Relaxed point defects in YSc3O6 (P21/m)

Each is one defect in a periodic cell, named by the atoms that it adds and removes. Nearby atoms may have rearranged, and its site needn't be the most stable one. Unless it was free, the lattice is the bulk crystal's, which may come from another functional.

V in place of one Sc atom (O48Sc23VY8, charge -2, atomic moments summing to 1.9 μB), loosely relaxed in r2SCAN:
80
Lattice="-5.9269 0 -8.359 8.6502 -6.3667 0.001 -8.6502 -6.3667 -0.001" pbc="T T T"
Sc -8.731 -8.76 -8.296
Sc -8.749 -5.572 -8.277
Sc -0.068 -5.572 -8.289
Sc -8.731 -2.384 -8.296
O -7.066 -10.354 -8.003
O -7.072 -7.169 -8.013
O 1.585 -7.162 -8.001
O -7.072 -3.981 -8.013
O -2.161 -8.751 -7.5
O -10.817 -5.572 -7.481
O -2.165 -5.573 -7.499
O -2.161 -2.394 -7.5
Y -5.966 -8.757 -6.731
Y -5.967 -5.576 -6.731
Y 2.754 -5.575 -6.706
Y -5.967 -2.403 -6.73
O -4.18 -10.304 -6.468
O -4.18 -0.843 -6.469
O -4.156 -7.157 -6.45
O -4.155 -3.987 -6.45
O -8.378 -8.752 -6.223
O 0.272 -8.755 -6.222
O -8.333 -5.571 -6.229
O 0.277 -5.571 -6.216
V -3.043 -11.939 -5.57
Sc -2.934 -8.804 -5.6
Sc -2.936 -5.571 -5.602
Sc -2.933 -2.34 -5.599
O -6.376 -10.341 -4.939
O -6.377 -7.165 -4.944
Sc 0.155 -7.165 -4.933
O 2.274 -7.168 -4.94
Sc -8.518 -7.149 -4.941
Sc -8.517 -3.99 -4.942
O -6.377 -3.978 -4.943
Sc 0.155 -3.975 -4.934
O -1.913 -10.352 -4.66
O -10.564 -7.161 -4.66
O -1.915 -7.17 -4.674
O -1.915 -3.975 -4.674
O -4.012 -8.757 -3.697
O -4.01 -5.571 -3.697
O -4.013 -2.385 -3.697
O 4.617 -5.571 -3.642
Sc -6.084 -8.751 -3.433
O 0.448 -8.762 -3.417
Sc 2.565 -8.762 -3.432
O -8.197 -5.573 -3.418
Sc -6.084 -5.574 -3.434
O 0.447 -5.572 -3.423
Sc 2.569 -5.574 -3.429
O 0.449 -2.385 -3.416
Sc -2.978 -10.361 -2.798
Sc -2.982 -7.167 -2.775
Sc -2.983 -3.976 -2.776
Sc -2.978 -0.782 -2.798
O -6.193 -7.162 -2.139
O 2.444 -7.169 -2.142
O -6.193 -3.984 -2.14
O 2.444 -3.977 -2.142
O -1.756 -11.939 -1.92
O -1.762 -8.75 -1.921
O -1.771 -5.572 -1.926
O -1.761 -2.395 -1.92
Y 0.052 -10.342 -1.632
Y -8.598 -7.157 -1.634
Y 0.041 -7.148 -1.638
Y 0.042 -3.984 -1.637
O -3.747 -10.349 -0.875
O -3.753 -7.164 -0.873
O 4.904 -7.161 -0.873
O -3.754 -3.979 -0.873
O 1.139 -8.744 -0.368
O -7.493 -5.569 -0.359
O 1.147 -5.57 -0.362
O 1.138 -2.394 -0.368
Sc 2.823 -10.364 -0.05
Sc 2.814 -7.167 -0.077
Sc -5.826 -7.146 -0.052
Sc 2.813 -3.978 -0.077

V in place of one Sc atom (O48Sc23VY8, charge -1, atomic moments summing to 2.7 μB), loosely relaxed in r2SCAN:
80
Lattice="-5.9269 0 -8.359 8.6502 -6.3667 0.001 -8.6502 -6.3667 -0.001" pbc="T T T"
Sc -8.735 -8.761 -8.295
Sc -8.752 -5.571 -8.273
Sc -0.068 -5.571 -8.288
Sc -8.735 -2.382 -8.296
O -7.057 -10.353 -7.993
O -7.066 -7.168 -8.006
O 1.588 -7.163 -7.996
O -7.062 -3.981 -8.002
O -2.166 -8.752 -7.508
O -10.824 -5.572 -7.485
O -2.169 -5.572 -7.51
O -2.165 -2.393 -7.508
Y -5.966 -8.751 -6.734
Y -5.968 -5.584 -6.733
Y 2.752 -5.585 -6.711
Y -5.966 -2.388 -6.733
O -4.177 -10.3 -6.47
O -4.15 -7.153 -6.451
O -4.155 -3.99 -6.452
O -4.173 -0.845 -6.468
O -8.393 -8.753 -6.216
O 0.256 -8.758 -6.216
O -8.341 -5.571 -6.223
O 0.26 -5.571 -6.21
V -3.037 -11.938 -5.569
Sc -2.922 -8.802 -5.599
Sc -2.921 -5.571 -5.603
Sc -2.92 -2.342 -5.598
O -6.375 -7.164 -4.95
O -6.375 -3.978 -4.954
O -6.374 -10.341 -4.949
Sc 0.16 -7.163 -4.941
O 2.275 -7.167 -4.943
Sc -8.513 -7.149 -4.943
Sc -8.515 -3.992 -4.943
Sc 0.16 -3.977 -4.939
O -1.915 -10.351 -4.658
O -10.564 -7.161 -4.659
O -1.915 -7.169 -4.674
O -1.915 -3.976 -4.673
O -4.012 -8.76 -3.696
O -4.008 -5.571 -3.697
O -4.013 -2.384 -3.696
O 4.618 -5.572 -3.64
Sc -6.09 -8.751 -3.429
O 0.447 -8.759 -3.411
Sc 2.56 -8.762 -3.428
O -8.196 -5.573 -3.408
Sc -6.088 -5.573 -3.43
O 0.443 -5.573 -3.41
Sc 2.563 -5.572 -3.426
O 0.448 -2.386 -3.41
Sc -2.986 -10.362 -2.795
Sc -2.998 -7.169 -2.776
Sc -2.998 -3.975 -2.776
Sc -2.985 -0.783 -2.795
O -6.178 -7.161 -2.147
O 2.456 -7.166 -2.148
O -6.178 -3.983 -2.148
O 2.456 -3.977 -2.148
O -1.756 -11.939 -1.921
O -1.768 -8.746 -1.923
O -1.774 -5.572 -1.927
O -1.768 -2.4 -1.922
Y 0.049 -10.336 -1.631
Y -8.601 -7.163 -1.63
Y 0.041 -7.16 -1.633
Y 0.042 -3.972 -1.635
O -3.741 -10.35 -0.866
O -3.747 -7.163 -0.863
O 4.909 -7.161 -0.866
O -3.746 -3.981 -0.863
O 1.133 -8.745 -0.375
O -7.499 -5.568 -0.369
O 1.136 -5.568 -0.375
O 1.134 -2.394 -0.374
Sc 2.829 -10.365 -0.057
Sc 2.819 -7.168 -0.079
Sc -5.822 -7.148 -0.056
Sc 2.82 -3.978 -0.08

V in place of one Sc atom (O48Sc23VY8, charge +2), loosely relaxed in r2SCAN:
80
Lattice="-5.9269 0 -8.359 8.6502 -6.3667 0.001 -8.6502 -6.3667 -0.001" pbc="T T T"
Sc -8.717 -8.765 -8.258
V -8.758 -5.563 -8.284
Sc -0.111 -5.567 -8.287
Sc -8.717 -2.371 -8.258
O -7.084 -10.327 -7.989
O 1.563 -7.185 -7.989
O -7.106 -7.114 -8.006
O -7.113 -4.039 -8.009
O -2.166 -8.792 -7.542
O -10.805 -5.568 -7.504
O -2.169 -5.569 -7.516
O -2.166 -2.345 -7.543
Y -5.942 -5.576 -6.766
Y -5.957 -8.754 -6.713
Y 2.659 -5.577 -6.724
Y -5.96 -2.394 -6.715
O -8.49 -5.572 -6.468
O -4.159 -10.346 -6.445
O -4.131 -7.169 -6.448
O -4.133 -3.968 -6.448
O -4.159 -0.794 -6.447
O -8.397 -8.756 -6.207
O 0.253 -8.751 -6.205
O 0.249 -5.57 -6.207
Sc -2.942 -11.937 -5.573
Sc -2.906 -8.753 -5.611
Sc -2.915 -5.568 -5.612
Sc -2.905 -2.386 -5.611
O -6.383 -10.34 -4.953
O 2.267 -7.166 -4.952
O -6.395 -7.131 -4.984
O -6.396 -4.008 -4.986
Sc -8.497 -7.185 -4.935
Sc 0.162 -7.153 -4.93
Sc -8.498 -3.953 -4.931
Sc 0.162 -3.985 -4.932
O -1.915 -10.353 -4.676
O -10.564 -7.155 -4.678
O -1.919 -7.16 -4.636
O -1.918 -3.979 -4.635
O -4.003 -8.742 -3.698
O -3.986 -5.569 -3.688
O 4.634 -5.569 -3.691
O -4.004 -2.395 -3.701
O -8.194 -5.572 -3.461
O 0.445 -8.802 -3.421
Sc 2.572 -8.762 -3.422
Sc -6.079 -8.748 -3.423
Sc -6.07 -5.57 -3.434
O 0.422 -5.57 -3.392
Sc 2.559 -5.571 -3.424
O 0.444 -2.34 -3.421
Sc -3.015 -10.345 -2.766
Sc -2.993 -7.168 -2.801
Sc -2.994 -3.97 -2.803
Sc -3.017 -0.794 -2.767
O 2.458 -7.172 -2.159
O 2.458 -3.968 -2.159
O -6.09 -7.16 -2.132
O -6.091 -3.98 -2.132
O -1.778 -11.938 -1.922
O -1.799 -8.727 -1.913
O -1.8 -2.415 -1.912
O -1.781 -5.568 -1.81
Y 0.01 -10.343 -1.632
Y -8.64 -7.155 -1.631
Y 0.045 -7.161 -1.627
Y 0.046 -3.968 -1.626
O -3.753 -10.326 -0.86
O 4.898 -7.179 -0.859
O -3.607 -6.971 -0.721
O -3.613 -4.163 -0.725
O 1.118 -8.763 -0.369
O -7.524 -5.567 -0.375
O 1.145 -5.567 -0.379
O 1.117 -2.37 -0.367
Sc 2.828 -7.166 -0.09
Sc 2.826 -3.974 -0.09
Sc 2.752 -10.356 -0.046
Sc -5.898 -7.15 -0.047

V in place of one Sc atom (O108Sc53VY18, charge +1, atomic moments summing to 0.9 μB), relaxed in r2SCAN:
180
Lattice="-8.6502 -9.55 -0.001 2.7233 -9.55 -8.358 5.9269 -9.55 8.359" pbc="T T T"
O 1.582 -10.351 -7.983
O -2.183 -15.129 -7.503
Y 2.686 -11.944 -6.743
Y 2.67 -8.756 -6.711
O -4.175 -19.901 -6.438
O -4.174 -16.709 -6.437
O 0.243 -15.119 -6.205
O 0.273 -11.933 -6.207
Sc -2.952 -18.303 -5.626
Sc -2.927 -15.119 -5.596
Sc -2.929 -11.937 -5.596
Sc 0.136 -16.712 -4.929
Sc 0.152 -13.532 -4.935
O 2.267 -13.509 -4.948
Sc 0.155 -10.356 -4.947
O 2.276 -10.291 -4.902
O 2.276 -7.218 -4.904
O -1.961 -19.868 -4.654
O -1.959 -16.737 -4.654
O -1.922 -13.529 -4.666
O -1.909 -10.342 -4.665
O -4.236 -18.303 -3.697
O -4.024 -15.12 -3.695
O 4.629 -15.12 -3.694
O -4.012 -11.937 -3.693
O 4.623 -11.937 -3.696
O 0.435 -21.483 -3.402
O 0.43 -18.297 -3.399
Sc 2.551 -18.298 -3.422
Sc -6.087 -15.141 -3.433
O 0.437 -15.108 -3.402
Sc 2.557 -15.112 -3.422
Sc -6.088 -11.949 -3.424
O 0.457 -11.911 -3.401
Sc 2.562 -11.919 -3.433
O 0.58 -8.755 -3.412
V 2.538 -8.755 -3.442
O 0.46 -5.599 -3.399
Sc -3.016 -23.083 -2.767
Sc -3.039 -19.909 -2.757
Sc -3.039 -16.7 -2.757
Sc 5.639 -16.712 -2.764
Sc -3.014 -13.526 -2.765
Sc -3.007 -10.349 -2.77
O 2.458 -19.891 -2.152
O 2.457 -16.704 -2.151
O -6.178 -13.555 -2.154
O 2.466 -13.505 -2.154
O -6.185 -10.355 -2.153
O 2.486 -10.209 -2.214
O 2.486 -7.301 -2.213
O -1.782 -24.667 -1.92
O -1.806 -21.467 -1.928
O -1.837 -18.303 -1.947
O -1.802 -15.137 -1.927
O -1.775 -11.94 -1.922
O -1.736 -8.756 -1.948
O -1.773 -5.574 -1.919
Y 0.036 -23.08 -1.633
Y 0.027 -19.894 -1.63
Y 0.027 -16.708 -1.629
Y 0.037 -13.523 -1.631
Y 0.029 -10.341 -1.62
Y 0.03 -7.167 -1.619
Y 0.039 -3.985 -1.633
O -3.786 -19.898 -0.86
O 4.896 -19.9 -0.855
O -3.785 -16.708 -0.86
O 4.895 -16.711 -0.856
O -3.755 -13.526 -0.854
O 4.893 -13.528 -0.855
O -3.748 -10.337 -0.859
O -3.748 -7.176 -0.859
O 1.135 -24.67 -0.37
O 1.129 -21.485 -0.368
O 1.123 -18.301 -0.37
O 1.13 -15.112 -0.374
O -7.51 -11.947 -0.373
O 1.157 -11.902 -0.397
O 1.131 -8.754 -0.359
O 1.161 -5.608 -0.395
Sc 2.814 -23.08 -0.079
Sc 2.809 -19.897 -0.08
Sc 2.81 -16.711 -0.079
Sc -5.831 -13.53 -0.078
Sc 2.82 -13.528 -0.076
Sc -5.842 -10.347 -0.086
Sc 2.804 -10.331 -0.069
Sc -5.843 -7.163 -0.087
Sc 2.804 -7.175 -0.07
Sc -2.83 -21.485 0.08
Sc 5.832 -21.49 0.074
Sc -2.835 -18.303 0.076
Sc 5.829 -18.304 0.076
Sc -2.83 -15.121 0.08
Sc 5.831 -15.12 0.075
Sc -2.821 -11.934 0.077
Sc -2.815 -8.756 0.083
Sc -2.821 -5.577 0.076
O -1.145 -23.077 0.362
O -1.161 -19.892 0.355
O -1.16 -16.715 0.356
O 7.506 -16.712 0.375
O -1.138 -13.52 0.361
O -1.147 -10.343 0.364
O -1.146 -7.164 0.366
O -1.129 -3.992 0.368
O 3.751 -21.489 0.859
O 3.744 -18.304 0.852
O -4.909 -15.125 0.856
O 3.751 -15.12 0.86
O -4.906 -11.93 0.855
O 3.742 -11.93 0.858
O -4.91 -8.755 0.863
O 3.741 -8.752 0.865
Y -0.039 -24.668 1.614
Y -0.048 -21.486 1.625
Y -0.053 -18.305 1.624
Y -0.049 -15.118 1.625
Y -0.047 -11.932 1.63
Y -0.05 -8.752 1.641
Y -0.043 -5.578 1.632
O 1.77 -23.08 1.918
O 1.771 -19.897 1.918
O 1.77 -16.712 1.916
O 1.767 -13.525 1.909
O 1.764 -10.345 1.919
O 1.764 -7.164 1.919
O 1.765 -3.984 1.911
O -2.475 -18.308 2.148
O -2.474 -15.119 2.147
O -2.47 -21.495 2.151
O 6.178 -18.305 2.155
O 6.199 -15.128 2.154
O -2.484 -11.93 2.151
O -2.482 -8.75 2.152
Sc 3 -18.305 2.759
Sc 2.996 -15.122 2.764
Sc -5.652 -11.938 2.762
Sc 2.998 -11.939 2.768
Sc 2.994 -8.755 2.777
Sc 2.999 -5.572 2.766
O -0.453 -23.104 3.409
Sc -2.571 -19.897 3.426
O -0.456 -19.905 3.403
Sc -2.571 -16.714 3.425
O -0.456 -16.716 3.4
Sc 6.082 -16.703 3.414
Sc -2.573 -13.528 3.424
O -0.458 -13.524 3.4
Sc 6.082 -13.527 3.427
Sc -2.587 -10.342 3.429
O -0.47 -10.342 3.403
O -0.47 -7.153 3.405
O -4.648 -16.711 3.692
O 4.018 -16.717 3.694
O -4.652 -13.523 3.689
O 4.007 -13.534 3.692
O 4.003 -10.346 3.694
O 1.921 -18.307 4.668
O 1.916 -15.125 4.667
O 1.911 -11.939 4.668
O 1.906 -8.753 4.668
Sc -0.16 -18.309 4.931
Sc -0.163 -15.121 4.931
Sc -0.167 -11.934 4.933
O -2.273 -21.503 4.955
O -2.275 -18.309 4.953
O -2.278 -15.12 4.952
Sc 2.921 -16.71 5.589
Sc 2.918 -13.529 5.594
Sc 2.916 -10.346 5.595
O -0.259 -16.715 6.205
O -0.261 -13.528 6.207
O 4.15 -11.94 6.444
O 4.147 -8.754 6.443
Y -2.689 -16.718 6.73
Y 5.962 -10.347 6.733
O 2.175 -13.536 7.505
O -1.585 -18.307 7.994

C in place of one O atom (CO47Sc24Y8), loosely relaxed in r2SCAN:
80
Lattice="-5.9269 0 -8.359 8.6502 -6.3667 0.001 -8.6502 -6.3667 -0.001" pbc="T T T"
Sc -8.731 -8.783 -8.307
Sc -8.743 -5.57 -8.274
Sc -8.732 -2.357 -8.307
Sc -0.149 -5.569 -8.126
O -7.071 -10.396 -8.009
O -7.077 -7.177 -7.986
O 1.581 -7.122 -8.005
O -7.076 -3.971 -7.984
O -2.162 -8.701 -7.528
O -10.802 -5.57 -7.487
O -2.182 -5.57 -7.466
O -2.161 -2.44 -7.527
Y -5.989 -8.763 -6.716
Y -5.993 -5.578 -6.699
Y 2.701 -5.577 -6.73
Y -5.987 -2.389 -6.717
O -4.153 -10.328 -6.447
O -4.187 -7.153 -6.42
O -4.187 -3.989 -6.42
O -4.153 -0.813 -6.447
O -8.392 -8.817 -6.233
O 0.253 -8.691 -6.233
O -8.38 -5.571 -6.226
O 0.258 -5.57 -6.148
Sc -2.933 -11.937 -5.599
Sc -2.941 -8.721 -5.625
Sc -2.977 -5.57 -5.556
Sc -2.942 -2.422 -5.625
Sc -8.539 -7.18 -4.963
Sc -8.538 -3.96 -4.963
O -6.365 -10.353 -4.947
O -6.429 -7.152 -4.925
Sc 0.152 -7.165 -4.89
O 2.285 -7.153 -4.945
O -6.429 -3.989 -4.926
Sc 0.154 -3.976 -4.889
O -1.954 -10.302 -4.743
O -10.604 -7.207 -4.744
O -1.942 -7.145 -4.655
O -1.941 -3.997 -4.655
O -4.008 -8.766 -3.695
O -4.088 -5.57 -3.661
O 4.688 -5.571 -3.672
O -4.008 -2.375 -3.696
Sc -6.091 -8.768 -3.425
O 0.455 -8.688 -3.393
Sc 2.559 -8.743 -3.424
Sc -6.262 -5.572 -3.374
O 0.464 -5.571 -3.367
Sc 2.597 -5.572 -3.416
O 0.455 -2.455 -3.392
C -8.594 -5.57 -3.27
Sc -2.938 -10.297 -2.838
Sc -3.046 -7.145 -2.761
Sc -3.046 -3.996 -2.76
Sc -2.938 -0.844 -2.838
O -1.285 -11.937 -2.468
O -6.174 -7.199 -2.125
O 2.493 -7.156 -2.138
O 2.493 -3.986 -2.138
O -6.173 -3.943 -2.125
O -1.778 -8.731 -1.931
O -1.8 -5.572 -1.92
O -1.778 -2.413 -1.931
Y 0.128 -10.275 -1.584
Y -8.522 -7.223 -1.583
Y 0.023 -7.142 -1.625
Y 0.023 -3.991 -1.625
O -3.644 -10.434 -0.909
O 5.008 -7.073 -0.908
O -3.753 -7.173 -0.841
O -3.752 -3.969 -0.841
O 1.138 -5.568 -0.351
O 1.167 -8.69 -0.325
O -7.437 -5.567 -0.317
O 1.169 -2.446 -0.326
Sc 2.844 -10.343 -0.06
Sc -5.805 -7.167 -0.06
Sc 2.79 -7.148 -0.082
Sc 2.79 -3.995 -0.082

C in place of one O atom (CO47Sc24Y8, charge +2, atomic moments summing to 1.3 μB), loosely relaxed in r2SCAN:
80
Lattice="-5.9269 0 -8.359 8.6502 -6.3667 0.001 -8.6502 -6.3667 -0.001" pbc="T T T"
Sc -8.762 -8.734 -8.274
Sc -0.094 -5.578 -8.276
Sc -8.761 -2.424 -8.275
O -7.05 -10.348 -7.982
O 1.6 -7.183 -7.98
O -7.045 -7.101 -7.969
O -7.045 -4.059 -7.971
O -2.171 -8.784 -7.512
O -2.161 -5.579 -7.509
O -2.171 -2.372 -7.512
C -10.263 -5.572 -7.013
Y -5.969 -8.767 -6.73
Y -5.78 -5.58 -6.737
Y 2.673 -5.581 -6.745
Y -5.971 -2.407 -6.729
O -4.127 -10.39 -6.444
O -4.121 -7.179 -6.441
O -9.081 -5.578 -6.384
O -4.12 -3.977 -6.441
O -4.128 -0.766 -6.444
O 0.24 -8.779 -6.207
O -8.409 -8.743 -6.209
O 0.246 -5.579 -6.212
Sc -2.908 -8.779 -5.596
Sc -2.845 -5.579 -5.59
Sc -2.907 -2.379 -5.596
Sc -3.113 -11.946 -5.386
O -6.364 -10.345 -4.959
Sc 0.174 -7.161 -4.952
O 2.286 -7.176 -4.961
O -6.441 -7.107 -5.018
O -6.44 -4.046 -5.014
Sc 0.174 -3.994 -4.952
Sc -8.543 -7.231 -4.87
Sc -8.544 -3.925 -4.87
O -1.899 -7.189 -4.665
O -1.899 -3.97 -4.665
O -1.953 -10.346 -4.59
O -10.603 -7.178 -4.593
O -4.019 -8.759 -3.7
O -4.011 -5.579 -3.729
O -4.018 -2.397 -3.701
O 4.613 -5.578 -3.564
O -8.225 -5.578 -3.458
Sc -6.102 -5.58 -3.455
Sc -6.077 -8.761 -3.438
O 0.436 -8.794 -3.422
Sc 2.573 -8.767 -3.438
O 0.464 -5.579 -3.421
Sc 2.543 -5.581 -3.405
O 0.435 -2.363 -3.422
Sc -3.021 -7.183 -2.811
Sc -3.021 -3.974 -2.813
Sc -2.993 -10.327 -2.711
Sc -2.992 -0.83 -2.711
O -6.188 -7.172 -2.166
O 2.453 -7.199 -2.158
O -6.185 -3.986 -2.165
O 2.452 -3.958 -2.158
O -1.718 -5.58 -2.013
O -1.762 -11.946 -1.882
O -1.77 -8.74 -1.893
O -1.77 -2.418 -1.895
Y 0.076 -7.177 -1.653
Y 0.076 -3.972 -1.651
Y 0.047 -10.362 -1.603
Y -8.606 -7.151 -1.607
O -3.754 -7.113 -0.867
O -3.752 -4.045 -0.868
O -3.751 -10.334 -0.826
O 4.9 -7.191 -0.825
O 1.161 -8.778 -0.361
O 1.192 -5.575 -0.396
O 1.163 -2.372 -0.362
O -7.406 -5.577 -0.342
Sc -2.542 -5.578 -0.162
Sc 2.821 -10.326 -0.09
Sc -5.833 -7.201 -0.093
Sc 2.837 -7.17 -0.082
Sc 2.836 -3.989 -0.081

C in place of one O atom (CO47Sc24Y8, charge +4), loosely relaxed in r2SCAN:
80
Lattice="-5.9269 0 -8.359 8.6502 -6.3667 0.001 -8.6502 -6.3667 -0.001" pbc="T T T"
Sc -0.079 -5.571 -8.267
Sc -8.725 -8.818 -8.221
Sc -8.168 -5.573 -8.198
Sc -8.724 -2.325 -8.221
O -7.138 -10.303 -7.972
O 1.51 -7.212 -7.972
O -6.976 -7.109 -7.898
O -6.98 -4.031 -7.898
O -2.161 -8.863 -7.586
O -10.812 -8.645 -7.584
O -2.128 -5.571 -7.523
Y -5.964 -8.753 -6.68
Y 2.677 -5.579 -6.708
Y -5.963 -2.392 -6.676
Y -5.609 -5.579 -6.613
O -4.043 -10.45 -6.45
O -4.041 -7.194 -6.435
O -4.045 -3.95 -6.434
O -4.042 -0.691 -6.448
O -9.016 -5.57 -6.277
O 0.24 -8.765 -6.193
O -8.407 -8.744 -6.195
O 0.226 -5.571 -6.181
Sc -2.859 -8.784 -5.628
Sc -2.73 -5.572 -5.615
Sc -2.86 -2.36 -5.627
Sc -2.832 -11.936 -5.43
O -6.343 -10.33 -4.974
O 2.306 -7.178 -4.97
Sc -8.533 -7.137 -4.958
O -6.401 -7.112 -4.994
Sc -8.533 -4.003 -4.955
O -6.402 -4.029 -4.996
Sc 0.208 -7.167 -4.916
Sc 0.208 -3.974 -4.915
O -1.875 -7.182 -4.642
O -1.875 -3.962 -4.642
O -1.926 -10.298 -4.544
O -10.576 -7.211 -4.547
O -4.016 -8.701 -3.714
O -3.99 -5.571 -3.732
O 4.66 -5.571 -3.714
O -4.017 -2.44 -3.713
O -8.236 -5.573 -3.451
O 0.426 -8.75 -3.391
Sc 2.555 -8.784 -3.434
Sc -6.095 -8.728 -3.434
Sc -6.121 -5.573 -3.427
O 0.499 -5.572 -3.396
Sc 2.579 -5.572 -3.419
O 0.427 -2.391 -3.391
Sc -2.935 -7.147 -2.888
Sc -2.937 -3.995 -2.888
Sc -3.104 -10.307 -2.743
Sc 5.547 -7.203 -2.743
O -6.24 -7.165 -2.157
O 2.513 -7.19 -2.161
O -6.243 -3.979 -2.158
O 2.516 -3.952 -2.161
O -1.83 -11.939 -1.907
O -1.695 -5.571 -1.9
O -1.883 -8.64 -1.83
O -1.882 -2.505 -1.83
Y -0.097 -10.348 -1.691
Y -8.746 -7.15 -1.691
Y 0.108 -7.156 -1.639
Y 0.107 -3.975 -1.643
O -3.754 -10.325 -0.817
O 4.896 -7.185 -0.818
O -3.924 -6.685 -0.777
O -3.93 -4.463 -0.78
C -4.573 -5.576 -0.548
O -7.656 -5.569 -0.377
O 1.231 -5.566 -0.367
O 1.091 -8.784 -0.348
O 1.09 -2.356 -0.346
Sc 2.516 -10.274 -0.095
Sc -6.137 -7.237 -0.093
Sc 2.873 -7.161 -0.09
Sc 2.871 -3.982 -0.09

C in place of one O atom (CO47Sc24Y8, charge +1, atomic moments summing to 0.7 μB), loosely relaxed in r2SCAN:
80
Lattice="-5.9269 0 -8.359 8.6502 -6.3667 0.001 -8.6502 -6.3667 -0.001" pbc="T T T"
Sc -8.732 -8.779 -8.305
Sc -8.746 -5.57 -8.26
Sc -8.733 -2.362 -8.305
Sc -0.155 -5.57 -8.127
O -7.07 -10.374 -8.008
O -7.091 -7.17 -7.974
O 1.583 -7.141 -8.006
O -7.089 -3.978 -7.973
O -2.162 -8.71 -7.533
O -10.806 -5.57 -7.495
O -2.177 -5.571 -7.475
O -2.161 -2.431 -7.532
Y -5.979 -8.759 -6.715
Y -5.997 -5.578 -6.712
Y 2.702 -5.577 -6.749
Y -5.978 -2.393 -6.714
O -4.148 -10.335 -6.458
O -4.147 -0.806 -6.459
O -4.183 -7.151 -6.42
O -4.183 -3.991 -6.42
O -8.395 -8.817 -6.222
O 0.253 -8.689 -6.222
O -8.411 -5.571 -6.173
O 0.272 -5.57 -6.156
Sc -2.925 -11.937 -5.603
Sc -2.935 -8.719 -5.631
Sc -2.957 -5.571 -5.573
Sc -2.936 -2.424 -5.63
Sc -8.532 -7.223 -4.965
Sc -8.532 -3.917 -4.967
O -6.358 -10.346 -4.947
O 2.292 -7.159 -4.946
O -6.428 -7.134 -4.917
Sc 0.158 -7.148 -4.886
O -6.428 -4.006 -4.918
Sc 0.159 -3.992 -4.886
O -1.949 -10.301 -4.727
O -10.599 -7.208 -4.727
O -1.934 -7.144 -4.657
O -1.934 -3.998 -4.657
O -4.013 -8.745 -3.696
O -4.07 -5.571 -3.666
O 4.695 -5.571 -3.671
O -4.013 -2.396 -3.696
Sc -6.095 -8.766 -3.422
O 0.453 -8.681 -3.389
Sc 2.554 -8.745 -3.422
Sc -6.119 -5.573 -3.404
O 0.471 -5.571 -3.362
Sc 2.602 -5.572 -3.422
O 0.454 -2.463 -3.387
C -8.748 -5.57 -3.267
Sc -2.986 -10.279 -2.84
Sc -3.013 -7.148 -2.756
Sc -3.013 -3.994 -2.756
Sc -2.985 -0.863 -2.84
O -1.279 -11.937 -2.438
O -6.205 -7.171 -2.14
O 2.507 -7.159 -2.142
O -6.205 -3.972 -2.141
O 2.507 -3.983 -2.142
O -1.775 -8.729 -1.929
O -1.787 -5.571 -1.915
O -1.775 -2.414 -1.93
Y 0.106 -10.23 -1.561
Y 0.031 -7.124 -1.611
Y 0.031 -4.009 -1.611
Y 0.107 -0.902 -1.559
O -3.642 -10.431 -0.905
O 5.009 -7.077 -0.904
O -3.755 -3.973 -0.85
O -3.754 -7.169 -0.85
O -7.479 -5.567 -0.371
O 1.149 -5.568 -0.351
O 1.165 -8.689 -0.333
O 1.165 -2.447 -0.333
Sc 2.847 -10.349 -0.069
Sc -5.801 -7.16 -0.069
Sc 2.793 -7.152 -0.084
Sc 2.794 -3.992 -0.083

C in place of one O atom (CO47Sc24Y8, charge +3, atomic moments summing to 0.7 μB), loosely relaxed in r2SCAN:
80
Lattice="-5.9269 0 -8.359 8.6502 -6.3667 0.001 -8.6502 -6.3667 -0.001" pbc="T T T"
Sc -0.079 -5.57 -8.266
Sc -8.754 -8.773 -8.233
Sc -8.265 -5.571 -8.186
Sc -8.75 -2.369 -8.233
O -7.129 -10.307 -7.976
O 1.523 -7.208 -7.972
O -6.99 -7.108 -7.903
O -6.993 -4.037 -7.906
O -2.163 -8.857 -7.57
O -10.815 -8.651 -7.568
O -2.138 -5.571 -7.523
Y -5.969 -8.761 -6.701
Y 2.688 -5.569 -6.709
Y -5.969 -2.401 -6.699
Y -5.662 -5.571 -6.631
O -4.042 -10.443 -6.452
O -4.049 -0.701 -6.452
O -4.061 -7.187 -6.44
O -4.06 -3.954 -6.438
O 0.238 -8.765 -6.199
O -8.411 -8.742 -6.201
O -8.928 -5.571 -6.211
O 0.23 -5.572 -6.184
Sc -2.873 -8.773 -5.617
Sc -2.757 -5.571 -5.605
Sc -2.874 -2.371 -5.616
Sc -2.811 -11.938 -5.466
O -6.346 -10.331 -4.976
O 2.303 -7.176 -4.978
O -6.395 -7.116 -4.991
O -6.396 -4.023 -4.988
Sc 0.196 -7.168 -4.919
Sc -8.517 -7.149 -4.932
Sc -8.516 -3.992 -4.932
Sc 0.198 -3.973 -4.92
O -1.924 -10.299 -4.56
O -10.574 -7.212 -4.561
O -1.883 -7.175 -4.642
O -1.882 -3.969 -4.642
O -4.02 -8.71 -3.707
O -4 -5.571 -3.741
O 4.666 -5.572 -3.728
O -4.019 -2.431 -3.705
Sc 2.552 -8.776 -3.439
Sc -6.098 -8.737 -3.44
O 0.421 -8.742 -3.394
O -8.231 -5.572 -3.423
Sc -6.11 -5.574 -3.399
O 0.499 -5.571 -3.403
Sc 2.579 -5.573 -3.429
O 0.421 -2.402 -3.393
Sc -2.961 -7.138 -2.85
Sc -2.961 -4.005 -2.85
Sc -3.089 -10.314 -2.747
Sc 5.562 -7.195 -2.746
O -6.27 -7.185 -2.169
O 2.514 -7.181 -2.163
O -6.269 -3.959 -2.17
O 2.515 -3.962 -2.163
O -1.825 -11.937 -1.905
O -1.683 -5.572 -1.914
O -1.873 -8.65 -1.841
O -1.871 -2.495 -1.84
Y -0.08 -10.334 -1.674
Y -8.73 -7.164 -1.677
Y 0.093 -7.156 -1.636
Y 0.092 -3.977 -1.634
O -3.754 -10.319 -0.819
O 4.899 -7.19 -0.819
O -3.889 -6.738 -0.833
O -3.892 -4.41 -0.834
O -7.63 -5.57 -0.376
C -4.536 -5.575 -0.446
O 1.223 -5.568 -0.368
O 1.102 -8.781 -0.35
O 1.1 -2.356 -0.349
Sc 2.574 -10.31 -0.113
Sc -6.079 -7.2 -0.112
Sc 2.866 -7.17 -0.09
Sc 2.863 -3.973 -0.089
